Relaxed structures from a DFT study of the reaction O-H* + SiH2I2 → O-SiHI2* + H2 (first ligand exchange) on amorphous SiO2 with 4.1 OH per nm²

They can include metastable forms, forms that only their symmetry keeps from distorting, and reference structures, such as a clean host or a free molecule. Many lattices were held, and may come from another functional. Learned potentials proposed many of the starting structures, and made any amorphous part.

A slab (14 H, 2 I, 60 O and 30 Si atoms), relaxed in r2SCAN+rVV10 with the first 34 atoms held:
106
Lattice="12.0481 0 0 -0.1842 12.0409 0 0 0 27.5" pbc="T T F"
H 6.495 8.504 6
H 1.397 2.37 6.221
H 5.891 4.253 6.189
H 11.44 11.547 6.236
O 0.269 11.59 6.618
O 0.771 2.226 6.933
O 8.161 3.645 7.092
H 10.634 4.226 7.212
Si 6.606 3.958 7.436
Si 6.571 8.685 7.449
Si 0.771 0.764 7.654
O 7.192 10.182 7.744
H 2.94 4.14 7.884
Si 9.444 3.98 8.027
O 5.941 2.668 8.148
O 7.549 7.546 8.092
O 5.076 8.57 8.086
O 2.237 0.405 8.21
O 6.488 5.182 8.481
O 9.145 0.083 8.704
O 11.695 0.874 8.784
O 9.067 5.368 8.81
O 3.884 10.753 8.875
O 9.703 2.679 8.951
Si 7.654 6.183 8.968
Si 7.948 10.878 9
Si 3.326 0.06 9.346
Si 10.2 1.178 9.301
Si 4.285 9.267 9.312
O 8.806 9.659 9.647
O 2.968 8.441 9.835
O 6.863 11.426 10.101
O 5.329 9.28 10.562
O 2.308 11.819 10.685
Si 3.028 4.291 9.321
O 3.047 5.888 9.438
O 4.475 1.161 9.662
Si 5.365 2.513 9.665
O 4.392 3.746 9.995
O 1.82 3.566 10.125
O 7.334 6.418 10.539
Si 2.859 7.011 10.552
O 6.537 2.623 10.795
O 10.353 1.099 10.903
O 1.399 6.756 11.213
Si 9.171 9.486 11.225
O 11.76 3.275 11.535
O 10.642 10.045 11.513
Si 1.331 3.293 11.648
O 4.125 7.028 11.579
O 9.06 3.205 11.711
O 9.015 7.967 11.705
Si 7.087 11.508 11.708
Si 10.466 2.387 11.888
Si 4.973 8.387 11.916
Si 7.638 2.457 11.967
Si 7.689 7.067 11.976
Si 1.989 0.266 12.136
O 7.966 0.876 12.052
O 8.127 10.353 12.113
O 1.968 1.9 12.212
O 0.297 11.811 12.36
O 6.41 7.949 12.502
O 1.77 4.557 12.595
Si 1.176 6.08 12.675
O 5.821 11.402 12.719
Si 11.399 10.599 12.823
O 4.018 9.242 12.898
O 8.032 6.02 13.148
O 11.711 6.026 13.254
O 2.702 11.562 13.26
O 10.681 1.882 13.398
O 0.188 9.335 13.372
O 7.19 2.83 13.488
O 1.915 7.161 13.652
O 10.362 11.261 13.906
Si 3.326 10.239 13.973
Si 1.09 8.401 14.346
Si 5.871 11.384 14.372
Si 10.332 0.736 14.476
H 7.955 10.552 14.598
Si 8.325 6.445 14.716
Si 7.433 1.892 14.797
O 6.199 0.859 14.922
O 8.766 0.966 14.851
H 4.895 4.4 14.912
Si 11.42 6.193 14.875
O 8.269 8.045 14.888
H 7.456 8.566 14.924
O 2.242 9.421 14.876
O 7.051 10.416 14.911
O 4.496 10.778 14.945
O 9.849 6.049 15.088
O 0.038 7.641 15.334
O 0.048 4.984 15.716
O 7.285 5.7 15.698
O 11.29 0.896 15.767
H 7.364 4.736 15.796
H 11.532 1.791 16.027
O 7.453 2.959 16.03
I 2.686 2.36 16.05
H 0.915 5.143 16.109
Si 4.292 4.194 16.24
H 7.672 2.634 16.907
I 3.248 6.281 16.982
H 5.257 3.833 17.29

A slab (14 H, 2 I, 60 O and 30 Si atoms), relaxed in r2SCAN+rVV10 with the first 34 atoms held:
106
Lattice="12.0481 0 0 -0.1842 12.0409 0 0 0 27.5" pbc="T T F"
H 6.495 8.504 6
H 1.397 2.37 6.221
H 5.891 4.253 6.189
H 11.44 11.547 6.236
O 0.269 11.59 6.618
O 0.771 2.226 6.933
O 8.161 3.645 7.092
H 10.634 4.226 7.212
Si 6.606 3.958 7.436
Si 6.571 8.685 7.449
Si 0.771 0.764 7.654
O 7.192 10.182 7.744
H 2.94 4.14 7.884
Si 9.444 3.98 8.027
O 5.941 2.668 8.148
O 7.549 7.546 8.092
O 5.076 8.57 8.086
O 2.237 0.405 8.21
O 6.488 5.182 8.481
O 9.145 0.083 8.704
O 11.695 0.874 8.784
O 9.067 5.368 8.81
O 3.884 10.753 8.875
O 9.703 2.679 8.951
Si 7.654 6.183 8.968
Si 7.948 10.878 9
Si 3.326 0.06 9.346
Si 10.2 1.178 9.301
Si 4.285 9.267 9.312
O 8.806 9.659 9.647
O 2.968 8.441 9.835
O 6.863 11.426 10.101
O 5.329 9.28 10.562
O 2.308 11.819 10.685
Si 3.021 4.287 9.323
O 3.027 5.884 9.446
O 4.473 1.162 9.66
Si 5.365 2.514 9.665
O 4.387 3.746 9.993
O 1.812 3.562 10.127
O 7.333 6.412 10.541
Si 2.857 7.013 10.555
O 6.536 2.627 10.791
O 10.355 1.095 10.903
O 1.398 6.776 11.229
Si 9.18 9.496 11.221
O 10.652 10.051 11.504
O 11.754 3.262 11.551
O 4.131 7.025 11.574
O 9.057 3.201 11.716
Si 1.322 3.289 11.65
O 9.025 7.971 11.688
Si 7.09 11.505 11.714
Si 10.456 2.373 11.903
Si 4.975 8.386 11.914
O 7.97 0.874 12.032
Si 7.633 2.451 11.971
Si 7.698 7.082 11.961
Si 1.996 0.271 12.137
O 8.128 10.346 12.108
O 1.978 1.906 12.221
O 0.305 11.818 12.359
O 6.413 7.945 12.507
O 1.748 4.563 12.594
Si 1.168 6.091 12.683
O 5.833 11.398 12.738
Si 11.4 10.611 12.82
O 4.015 9.234 12.895
O 8.07 6.06 13.157
O 11.703 6.04 13.273
O 2.716 11.568 13.257
O 10.663 1.871 13.415
O 0.19 9.342 13.364
O 7.175 2.826 13.48
O 1.905 7.16 13.676
O 10.365 11.264 13.898
Si 3.335 10.243 13.969
Si 1.087 8.42 14.348
Si 5.875 11.411 14.395
Si 10.288 0.725 14.489
Si 8.414 6.534 14.684
O 8.71 0.933 14.819
Si 7.406 1.933 14.836
H 7.702 8.768 14.765
O 6.174 0.882 14.941
Si 11.447 6.21 14.897
O 8.428 8.126 14.859
O 2.248 9.428 14.873
O 7.077 10.456 14.94
O 4.509 10.76 14.942
H 7.946 10.877 14.976
I 4.212 4.695 15.114
O 9.872 6.028 15.145
O 0.035 7.668 15.346
O 0.118 5.022 15.735
O 7.319 5.784 15.654
O 11.202 0.839 15.811
H 5.504 7.578 15.772
H 7.502 3.862 15.961
H 1.043 5.133 15.975
O 7.503 2.906 16.108
Si 5.82 6.193 16.169
H 11.119 1.634 16.347
H 10.596 3.502 17.169
H 9.971 3.113 17.302
I 5.759 5.989 18.58

A slab (14 H, 2 I, 60 O and 30 Si atoms), relaxed in r2SCAN+rVV10 with the first 34 atoms held:
106
Lattice="12.0481 0 0 -0.1842 12.0409 0 0 0 27.5" pbc="T T F"
H 6.495 8.504 6
H 1.397 2.37 6.221
H 5.891 4.253 6.189
H 11.44 11.547 6.235
O 0.269 11.591 6.618
O 0.771 2.226 6.933
O 8.161 3.645 7.092
H 10.633 4.226 7.212
Si 6.606 3.958 7.436
Si 6.571 8.685 7.449
Si 0.771 0.764 7.654
O 7.192 10.182 7.743
H 2.94 4.14 7.884
Si 9.444 3.98 8.027
O 5.941 2.668 8.148
O 7.549 7.546 8.092
O 5.076 8.57 8.086
O 2.237 0.405 8.21
O 6.488 5.182 8.481
O 9.145 0.083 8.704
O 11.695 0.874 8.784
O 9.067 5.368 8.81
O 3.884 10.753 8.875
O 9.703 2.679 8.951
Si 7.654 6.183 8.968
Si 7.948 10.878 9
Si 3.326 0.06 9.347
Si 10.2 1.178 9.301
Si 4.285 9.267 9.312
O 8.806 9.659 9.647
O 2.968 8.441 9.835
O 6.863 11.426 10.101
O 5.329 9.28 10.562
O 2.308 11.819 10.685
Si 3.024 4.299 9.33
O 3.03 5.896 9.456
O 4.472 1.163 9.662
Si 5.37 2.513 9.671
O 4.39 3.747 9.992
O 1.814 3.606 10.161
O 7.317 6.416 10.536
Si 2.855 7.019 10.573
O 6.531 2.617 10.815
O 10.357 1.094 10.902
Si 9.198 9.468 11.213
O 1.411 6.774 11.274
O 11.732 3.283 11.543
O 10.688 9.987 11.485
O 4.132 7.034 11.587
Si 1.298 3.319 11.671
O 9.003 7.953 11.709
Si 7.115 11.491 11.705
O 9.05 3.186 11.757
Si 10.457 2.366 11.91
Si 4.963 8.406 11.914
O 7.98 0.86 12.039
Si 7.623 2.434 12.006
Si 7.655 7.08 11.964
Si 2.006 0.285 12.138
O 8.177 10.354 12.101
O 1.949 1.921 12.219
O 0.329 11.79 12.369
O 6.409 7.998 12.491
O 1.686 4.572 12.663
O 5.869 11.338 12.727
Si 1.18 6.128 12.751
Si 11.424 10.573 12.798
O 3.981 9.269 12.858
O 7.935 6.046 13.17
O 2.767 11.637 13.266
O 10.725 1.838 13.404
O 11.715 6.157 13.351
O 0.237 9.323 13.352
O 7.167 2.767 13.523
O 1.968 7.192 13.707
O 10.343 11.211 13.846
Si 3.377 10.292 13.958
Si 1.178 8.471 14.366
Si 5.963 11.299 14.379
Si 10.337 0.679 14.466
H 8.035 10.456 14.556
H 3.158 2.07 14.747
Si 8.24 6.475 14.724
O 9.7 7.211 14.731
O 8.789 0.955 14.841
Si 11.193 6.633 14.838
O 6.252 0.755 14.946
Si 7.429 1.865 14.878
O 2.289 9.515 14.882
O 7.137 10.281 14.866
O 4.575 10.715 14.939
H 7.047 8.363 15.13
I 4.512 4.998 15.16
O 7.104 7.418 15.349
O 0.156 7.778 15.422
O 8.363 5.133 15.638
O 11.332 0.71 15.734
O 11.095 5.359 15.848
Si 3.584 2.888 15.897
H 9.273 4.978 15.951
H 11.602 1.542 16.135
H 7.56 3.723 16.064
H 11.895 4.89 16.13
O 7.335 2.776 16.184
H 4.514 2.202 16.806
I 1.547 3.269 17.276

A slab (14 H, 2 I, 60 O and 30 Si atoms), relaxed in r2SCAN+rVV10 with the first 34 atoms held:
106
Lattice="12.0481 0 0 -0.1842 12.0409 0 0 0 27.5" pbc="T T F"
H 6.495 8.504 6
H 1.397 2.37 6.221
H 5.891 4.253 6.189
H 11.44 11.547 6.235
O 0.269 11.591 6.618
O 0.771 2.226 6.933
O 8.161 3.645 7.092
H 10.633 4.226 7.212
Si 6.606 3.958 7.436
Si 6.571 8.685 7.449
Si 0.771 0.764 7.654
O 7.192 10.182 7.743
H 2.94 4.14 7.884
Si 9.444 3.98 8.027
O 5.941 2.668 8.148
O 7.549 7.546 8.092
O 5.076 8.57 8.086
O 2.237 0.405 8.21
O 6.488 5.182 8.481
O 9.145 0.083 8.704
O 11.695 0.874 8.784
O 9.067 5.368 8.81
O 3.884 10.753 8.875
O 9.703 2.679 8.951
Si 7.654 6.183 8.968
Si 7.948 10.878 9
Si 3.326 0.06 9.347
Si 10.2 1.178 9.301
Si 4.285 9.267 9.312
O 8.806 9.659 9.647
O 2.968 8.441 9.835
O 6.863 11.426 10.101
O 5.329 9.28 10.562
O 2.308 11.819 10.685
Si 3.011 4.292 9.329
O 2.99 5.887 9.472
O 4.471 1.166 9.662
Si 5.366 2.518 9.672
O 4.383 3.752 9.989
O 1.804 3.571 10.142
O 7.316 6.418 10.535
Si 2.843 7.024 10.58
O 6.527 2.628 10.817
O 10.349 1.086 10.902
Si 9.199 9.471 11.214
O 1.399 6.808 11.293
O 10.691 9.983 11.491
O 11.728 3.264 11.554
O 4.13 7.03 11.582
Si 1.295 3.307 11.66
O 9 7.957 11.711
Si 7.111 11.491 11.706
O 9.047 3.178 11.774
Si 10.45 2.35 11.92
Si 4.96 8.403 11.912
O 7.967 0.863 12.037
Si 7.612 2.436 12.013
Si 7.653 7.083 11.963
Si 2.014 0.281 12.14
O 8.185 10.363 12.104
O 1.956 1.917 12.223
O 0.34 11.779 12.372
O 6.406 8 12.49
O 1.688 4.577 12.621
O 5.868 11.329 12.73
Si 1.179 6.126 12.755
O 3.969 9.264 12.849
Si 11.44 10.558 12.802
O 7.932 6.047 13.167
O 0.25 9.301 13.346
O 2.772 11.635 13.272
O 10.722 1.807 13.409
O 11.721 6.138 13.373
O 7.151 2.764 13.531
O 1.976 7.168 13.729
O 10.381 11.198 13.87
Si 3.377 10.284 13.958
Si 1.186 8.455 14.372
Si 5.96 11.289 14.384
Si 10.315 0.661 14.476
H 8.028 10.435 14.544
H 1.069 2.773 14.746
Si 8.24 6.474 14.72
O 9.705 7.2 14.724
O 8.762 0.922 14.819
Si 7.411 1.853 14.88
Si 11.198 6.625 14.856
O 2.29 9.508 14.886
O 7.133 10.267 14.867
O 4.576 10.693 14.941
O 6.24 0.742 14.958
H 7.03 8.354 15.128
I 3.979 4.065 15.314
O 7.109 7.413 15.356
O 0.16 7.773 15.435
O 8.358 5.13 15.631
O 11.265 0.738 15.784
Si 2.121 2.576 15.759
H 2.586 1.181 15.859
O 11.09 5.359 15.875
H 9.263 4.983 15.962
H 7.589 3.709 16.063
O 7.392 2.757 16.193
H 11.834 5.026 16.395
H 11.092 1.403 16.457
I 1.06 3.161 17.913

A slab (14 H, 2 I, 60 O and 30 Si atoms), relaxed in r2SCAN+rVV10 with the first 34 atoms held:
106
Lattice="12.0481 0 0 -0.1842 12.0409 0 0 0 27.5" pbc="T T F"
H 6.495 8.504 6
H 1.397 2.37 6.221
H 5.891 4.253 6.189
H 11.44 11.547 6.235
O 0.269 11.591 6.618
O 0.771 2.226 6.933
O 8.161 3.645 7.092
H 10.633 4.226 7.212
Si 6.606 3.958 7.436
Si 6.571 8.685 7.449
Si 0.771 0.764 7.654
O 7.192 10.182 7.743
H 2.94 4.14 7.884
Si 9.444 3.98 8.027
O 5.941 2.668 8.148
O 7.549 7.546 8.092
O 5.076 8.57 8.086
O 2.237 0.405 8.21
O 6.488 5.182 8.481
O 9.145 0.083 8.704
O 11.695 0.874 8.784
O 9.067 5.368 8.81
O 3.884 10.753 8.875
O 9.703 2.679 8.951
Si 7.654 6.183 8.968
Si 7.948 10.878 9
Si 3.326 0.06 9.347
Si 10.2 1.178 9.301
Si 4.285 9.267 9.312
O 8.806 9.659 9.647
O 2.968 8.441 9.835
O 6.863 11.426 10.101
O 5.329 9.28 10.562
O 2.308 11.819 10.685
Si 3.011 4.291 9.328
O 2.995 5.887 9.468
O 4.473 1.164 9.661
Si 5.366 2.517 9.671
O 4.382 3.749 9.99
O 1.8 3.574 10.138
O 7.316 6.421 10.534
Si 2.844 7.022 10.574
O 6.525 2.627 10.817
O 10.351 1.094 10.903
Si 9.198 9.472 11.214
O 1.395 6.812 11.278
O 10.685 9.995 11.49
O 11.726 3.281 11.551
O 4.13 7.026 11.579
Si 1.296 3.309 11.658
O 9 7.958 11.716
Si 7.108 11.488 11.706
O 9.042 3.179 11.784
Si 10.453 2.361 11.917
Si 4.958 8.4 11.911
O 7.969 0.859 12.031
Si 7.609 2.431 12.015
Si 7.654 7.08 11.964
Si 2.014 0.285 12.141
O 8.18 10.358 12.107
O 1.952 1.919 12.212
O 0.338 11.785 12.372
O 6.404 7.992 12.495
O 1.701 4.585 12.609
Si 1.172 6.126 12.737
O 5.867 11.321 12.73
O 3.964 9.256 12.849
Si 11.44 10.563 12.8
O 7.94 6.032 13.155
O 11.711 6.139 13.347
O 0.249 9.3 13.331
O 2.773 11.631 13.267
O 10.734 1.82 13.405
O 7.134 2.743 13.533
O 1.968 7.162 13.72
O 10.383 11.2 13.88
Si 3.369 10.28 13.956
H 3.993 5.121 14.372
Si 1.177 8.45 14.363
Si 5.955 11.265 14.384
Si 10.32 0.679 14.464
H 8.001 10.362 14.466
Si 8.247 6.42 14.718
O 9.695 7.177 14.746
O 8.759 0.902 14.799
Si 11.194 6.607 14.839
Si 7.405 1.826 14.879
O 2.274 9.509 14.879
O 7.126 10.233 14.855
O 4.571 10.672 14.941
O 6.238 0.714 14.966
H 6.984 8.255 15.148
O 7.091 7.318 15.374
O 0.135 7.777 15.412
O 8.397 5.059 15.597
O 11.274 0.93 15.75
Si 3.871 4.696 15.78
O 11.12 5.331 15.847
I 1.976 3.121 15.926
H 9.314 4.908 15.896
H 11.896 4.762 15.968
H 7.62 3.666 16.069
O 7.354 2.731 16.192
H 5.056 3.969 16.269
H 11.184 0.362 16.517
I 3.481 6.652 17.169

A slab (14 H, 2 I, 60 O and 30 Si atoms), relaxed in r2SCAN+rVV10 with the first 34 atoms held:
106
Lattice="12.0481 0 0 -0.1842 12.0409 0 0 0 27.5" pbc="T T F"
H 6.495 8.504 6
H 1.397 2.37 6.221
H 5.891 4.253 6.189
H 11.44 11.547 6.236
O 0.269 11.59 6.618
O 0.771 2.226 6.933
O 8.161 3.645 7.092
H 10.634 4.226 7.212
Si 6.606 3.958 7.436
Si 6.571 8.685 7.449
Si 0.771 0.764 7.654
O 7.192 10.182 7.744
H 2.94 4.14 7.884
Si 9.444 3.98 8.027
O 5.941 2.668 8.148
O 7.549 7.546 8.092
O 5.076 8.57 8.086
O 2.237 0.405 8.21
O 6.488 5.182 8.481
O 9.145 0.083 8.704
O 11.695 0.874 8.784
O 9.067 5.368 8.81
O 3.884 10.753 8.875
O 9.703 2.679 8.951
Si 7.654 6.183 8.968
Si 7.948 10.878 9
Si 3.326 0.06 9.346
Si 10.2 1.178 9.301
Si 4.285 9.267 9.312
O 8.806 9.659 9.647
O 2.968 8.441 9.835
O 6.863 11.426 10.101
O 5.329 9.28 10.562
O 2.308 11.819 10.685
Si 3.023 4.298 9.33
O 3.025 5.895 9.457
O 4.472 1.164 9.662
Si 5.369 2.514 9.672
O 4.39 3.748 9.991
O 1.814 3.601 10.16
O 7.318 6.416 10.536
Si 2.854 7.019 10.573
O 6.531 2.617 10.815
O 10.357 1.093 10.902
Si 9.198 9.468 11.213
O 1.41 6.775 11.274
O 11.732 3.282 11.544
O 10.689 9.985 11.484
O 4.132 7.033 11.586
Si 1.299 3.317 11.671
O 9.003 7.953 11.71
Si 7.115 11.492 11.704
O 9.05 3.185 11.759
Si 10.457 2.365 11.911
Si 4.964 8.405 11.913
O 7.98 0.86 12.038
Si 7.623 2.434 12.006
Si 7.656 7.079 11.964
Si 2.006 0.284 12.138
O 8.178 10.354 12.101
O 1.95 1.92 12.221
O 0.329 11.789 12.369
O 6.409 7.996 12.491
O 1.687 4.572 12.659
Si 1.18 6.127 12.75
O 5.869 11.338 12.726
Si 11.425 10.571 12.798
O 3.982 9.268 12.858
O 7.937 6.046 13.17
O 2.766 11.634 13.267
O 10.726 1.836 13.405
O 11.716 6.155 13.352
O 0.24 9.322 13.353
O 7.167 2.765 13.524
O 1.969 7.19 13.707
O 10.342 11.208 13.844
Si 3.377 10.291 13.958
Si 1.18 8.469 14.366
Si 5.963 11.297 14.378
Si 10.337 0.676 14.465
H 8.034 10.449 14.549
H 3.232 2.089 14.75
Si 8.242 6.473 14.724
O 9.703 7.207 14.734
O 8.79 0.953 14.841
Si 11.196 6.63 14.84
O 6.254 0.752 14.948
Si 7.43 1.863 14.878
O 2.293 9.511 14.884
O 7.137 10.277 14.864
O 4.575 10.713 14.939
H 7.05 8.364 15.13
I 4.498 5.049 15.196
O 7.108 7.419 15.349
O 0.158 7.776 15.423
O 8.362 5.131 15.638
O 11.333 0.703 15.733
O 11.101 5.355 15.849
Si 3.622 2.909 15.911
H 9.272 4.973 15.951
H 11.614 1.535 16.127
H 7.558 3.723 16.062
H 11.902 4.884 16.125
O 7.333 2.776 16.183
H 4.558 2.244 16.829
I 1.556 3.236 17.26

A slab (12 H, 60 O and 29 Si atoms), relaxed in r2SCAN+rVV10 with the first 34 atoms held:
101
Lattice="12.0481 0 0 -0.1842 12.0409 0 0 0 27.5" pbc="T T F"
H 6.495 8.504 6
H 1.397 2.37 6.221
H 5.891 4.253 6.189
H 11.44 11.547 6.236
O 0.269 11.59 6.618
O 0.771 2.226 6.933
O 8.161 3.645 7.092
H 10.634 4.226 7.212
Si 6.606 3.958 7.436
Si 6.571 8.685 7.449
Si 0.771 0.764 7.654
O 7.192 10.182 7.744
H 2.94 4.14 7.884
Si 9.444 3.98 8.027
O 5.941 2.668 8.148
O 7.549 7.546 8.092
O 5.076 8.57 8.086
O 2.237 0.405 8.21
O 6.488 5.182 8.481
O 9.145 0.083 8.704
O 11.695 0.874 8.784
O 9.067 5.368 8.81
O 3.884 10.753 8.875
O 9.703 2.679 8.951
Si 7.654 6.183 8.968
Si 7.948 10.878 9
Si 3.326 0.06 9.346
Si 10.2 1.178 9.301
Si 4.285 9.267 9.312
O 8.806 9.659 9.647
O 2.968 8.441 9.835
O 6.863 11.426 10.101
O 5.329 9.28 10.562
O 2.308 11.819 10.685
Si 3.023 4.287 9.322
O 3.024 5.884 9.445
O 4.472 1.162 9.661
Si 5.363 2.514 9.663
O 4.391 3.749 9.993
O 1.82 3.551 10.124
O 7.338 6.414 10.54
Si 2.858 7.013 10.555
O 6.536 2.619 10.79
O 10.351 1.097 10.903
O 1.402 6.776 11.231
Si 9.174 9.487 11.224
O 11.756 3.272 11.535
O 10.643 10.048 11.518
Si 1.326 3.288 11.648
O 4.132 7.022 11.571
O 9.053 3.202 11.714
O 9.022 7.966 11.696
Si 7.087 11.506 11.708
Si 10.46 2.385 11.889
Si 4.981 8.38 11.913
Si 7.63 2.455 11.968
Si 7.701 7.063 11.976
Si 1.99 0.261 12.139
O 7.962 0.875 12.056
O 8.128 10.352 12.111
O 1.962 1.897 12.223
O 0.3 11.804 12.377
O 6.417 7.942 12.5
O 1.761 4.557 12.59
Si 1.177 6.083 12.682
O 5.821 11.392 12.715
Si 11.385 10.604 12.837
O 4.017 9.229 12.894
O 8.063 6.021 13.147
O 11.71 6.03 13.26
O 2.713 11.558 13.258
O 10.675 1.887 13.401
O 0.165 9.337 13.399
O 7.167 2.835 13.479
O 1.911 7.152 13.679
O 10.334 11.275 13.904
Si 3.334 10.231 13.97
Si 1.084 8.405 14.357
Si 5.878 11.377 14.368
Si 10.304 0.75 14.482
H 7.973 10.574 14.582
Si 8.349 6.453 14.715
Si 7.392 1.917 14.805
O 6.182 0.853 14.914
O 8.745 1.012 14.865
Si 11.429 6.192 14.88
O 8.345 8.059 14.86
H 7.537 8.587 14.919
O 2.245 9.419 14.874
O 7.074 10.425 14.903
O 4.509 10.757 14.941
O 9.864 6.016 15.108
O 0.042 7.636 15.354
O 0.1 4.989 15.71
O 7.276 5.772 15.696
O 11.263 0.888 15.775
H 7.236 4.805 15.767
O 7.361 2.995 16.023
H 11.493 1.778 16.058
H 0.97 5.173 16.074
H 7.543 2.69 16.915

A slab (12 H, 2 I, 60 O and 30 Si atoms), relaxed in r2SCAN+rVV10 with the first 34 atoms held:
104
Lattice="12.0481 0 0 -0.1842 12.0409 0 0 0 27.5" pbc="T T F"
H 6.495 8.504 6
H 1.397 2.37 6.221
H 5.891 4.253 6.189
H 11.44 11.547 6.235
O 0.269 11.591 6.618
O 0.771 2.226 6.933
O 8.161 3.645 7.092
H 10.633 4.226 7.212
Si 6.606 3.958 7.436
Si 6.571 8.685 7.449
Si 0.771 0.764 7.654
O 7.192 10.182 7.743
H 2.94 4.14 7.884
Si 9.444 3.98 8.027
O 5.941 2.668 8.148
O 7.549 7.546 8.092
O 5.076 8.57 8.086
O 2.237 0.405 8.21
O 6.488 5.182 8.481
O 9.145 0.083 8.704
O 11.695 0.874 8.784
O 9.067 5.368 8.81
O 3.884 10.753 8.875
O 9.703 2.679 8.951
Si 7.654 6.183 8.968
Si 7.948 10.878 9
Si 3.326 0.06 9.347
Si 10.2 1.178 9.301
Si 4.285 9.267 9.312
O 8.806 9.659 9.647
O 2.968 8.441 9.835
O 6.863 11.426 10.101
O 5.329 9.28 10.562
O 2.308 11.819 10.685
Si 3.012 4.294 9.328
O 3.005 5.89 9.461
O 4.472 1.164 9.661
Si 5.365 2.516 9.669
O 4.381 3.747 9.991
O 1.801 3.586 10.146
O 7.322 6.418 10.537
Si 2.85 7.02 10.572
O 6.532 2.627 10.806
O 10.354 1.096 10.903
Si 9.197 9.474 11.216
O 1.404 6.795 11.277
O 10.685 9.998 11.498
O 11.732 3.279 11.562
O 4.135 7.026 11.577
Si 1.302 3.309 11.665
O 9.003 7.96 11.715
Si 7.107 11.493 11.705
O 9.045 3.182 11.781
Si 10.454 2.363 11.917
Si 4.961 8.4 11.91
O 7.968 0.864 12.031
Si 7.609 2.437 12.008
Si 7.657 7.083 11.966
Si 2.015 0.281 12.143
O 8.181 10.364 12.107
O 1.957 1.915 12.21
O 0.336 11.787 12.381
O 6.409 8 12.488
O 1.708 4.576 12.63
Si 1.181 6.121 12.742
O 5.864 11.329 12.726
O 3.967 9.259 12.844
Si 11.434 10.568 12.81
O 7.941 6.05 13.17
O 11.719 6.133 13.348
O 2.766 11.624 13.272
O 10.725 1.82 13.41
O 0.237 9.309 13.358
O 7.124 2.764 13.517
O 1.972 7.166 13.716
O 10.372 11.214 13.883
Si 3.373 10.274 13.957
Si 1.178 8.447 14.368
Si 5.95 11.284 14.38
Si 10.279 0.682 14.459
H 8.01 10.406 14.474
Si 8.24 6.468 14.729
O 9.707 7.191 14.746
O 8.732 0.935 14.798
Si 11.196 6.601 14.838
Si 7.373 1.859 14.872
O 2.29 9.489 14.881
O 7.134 10.27 14.857
O 4.574 10.675 14.94
O 6.214 0.738 14.95
H 7.039 8.354 15.139
O 7.112 7.412 15.361
O 0.154 7.753 15.422
O 8.351 5.118 15.633
O 11.148 0.851 15.807
I 1.754 2.894 15.843
O 11.108 5.318 15.838
H 11.864 4.714 15.907
H 9.262 4.945 15.931
H 7.55 3.712 16.06
O 7.32 2.766 16.18
Si 0.175 1.332 16.9
I 1.199 11.466 17.763
H 11.549 2.051 17.992

A slab (12 H, 2 I, 60 O and 30 Si atoms), relaxed in r2SCAN+rVV10 with the first 34 atoms held:
104
Lattice="12.0481 0 0 -0.1842 12.0409 0 0 0 27.5" pbc="T T F"
H 6.495 8.504 6
H 1.397 2.37 6.221
H 5.891 4.253 6.189
H 11.44 11.547 6.235
O 0.269 11.591 6.618
O 0.771 2.226 6.933
O 8.161 3.645 7.092
H 10.633 4.226 7.212
Si 6.606 3.958 7.436
Si 6.571 8.685 7.449
Si 0.771 0.764 7.654
O 7.192 10.182 7.743
H 2.94 4.14 7.884
Si 9.444 3.98 8.027
O 5.941 2.668 8.148
O 7.549 7.546 8.092
O 5.076 8.57 8.086
O 2.237 0.405 8.21
O 6.488 5.182 8.481
O 9.145 0.083 8.704
O 11.695 0.874 8.784
O 9.067 5.368 8.81
O 3.884 10.753 8.875
O 9.703 2.679 8.951
Si 7.654 6.183 8.968
Si 7.948 10.878 9
Si 3.326 0.06 9.347
Si 10.2 1.178 9.301
Si 4.285 9.267 9.312
O 8.806 9.659 9.647
O 2.968 8.441 9.835
O 6.863 11.426 10.101
O 5.329 9.28 10.562
O 2.308 11.819 10.685
Si 3.013 4.294 9.329
O 3.004 5.89 9.462
O 4.472 1.164 9.661
Si 5.366 2.516 9.67
O 4.383 3.748 9.99
O 1.803 3.585 10.147
O 7.321 6.419 10.536
Si 2.849 7.021 10.573
O 6.532 2.625 10.807
O 10.355 1.095 10.903
Si 9.198 9.473 11.215
O 1.403 6.795 11.28
O 10.686 9.996 11.496
O 11.733 3.279 11.56
O 4.134 7.027 11.577
Si 1.303 3.31 11.666
O 9.004 7.959 11.713
Si 7.109 11.492 11.705
O 9.047 3.181 11.78
Si 10.456 2.363 11.916
Si 4.962 8.4 11.91
O 7.971 0.863 12.033
Si 7.611 2.436 12.009
Si 7.657 7.083 11.965
Si 2.016 0.282 12.143
O 8.183 10.363 12.106
O 1.957 1.915 12.213
O 0.338 11.786 12.382
O 6.409 8 12.489
O 1.707 4.576 12.631
Si 1.181 6.121 12.744
O 5.865 11.327 12.726
O 3.968 9.259 12.844
Si 11.435 10.567 12.808
O 7.939 6.048 13.167
O 2.768 11.626 13.273
O 10.73 1.82 13.408
O 11.718 6.133 13.353
O 0.239 9.308 13.355
O 7.128 2.762 13.518
O 1.972 7.165 13.719
O 10.372 11.212 13.879
Si 3.375 10.276 13.957
Si 1.178 8.448 14.368
Si 5.955 11.28 14.38
Si 10.286 0.68 14.458
H 8.015 10.401 14.479
Si 8.239 6.465 14.726
O 9.703 7.196 14.741
O 8.742 0.94 14.804
Si 11.193 6.607 14.84
Si 7.38 1.859 14.874
O 2.291 9.491 14.879
O 7.137 10.264 14.856
O 4.577 10.675 14.94
O 6.226 0.733 14.951
H 7.033 8.345 15.137
O 7.108 7.404 15.361
O 0.153 7.757 15.422
O 8.357 5.114 15.627
O 11.163 0.841 15.802
O 11.097 5.33 15.847
I 1.727 2.932 15.88
H 11.854 4.728 15.931
H 9.268 4.95 15.93
H 7.554 3.712 16.06
O 7.321 2.767 16.181
Si 0.173 1.325 16.909
I 1.234 11.473 17.75
H 11.529 2.011 18.01
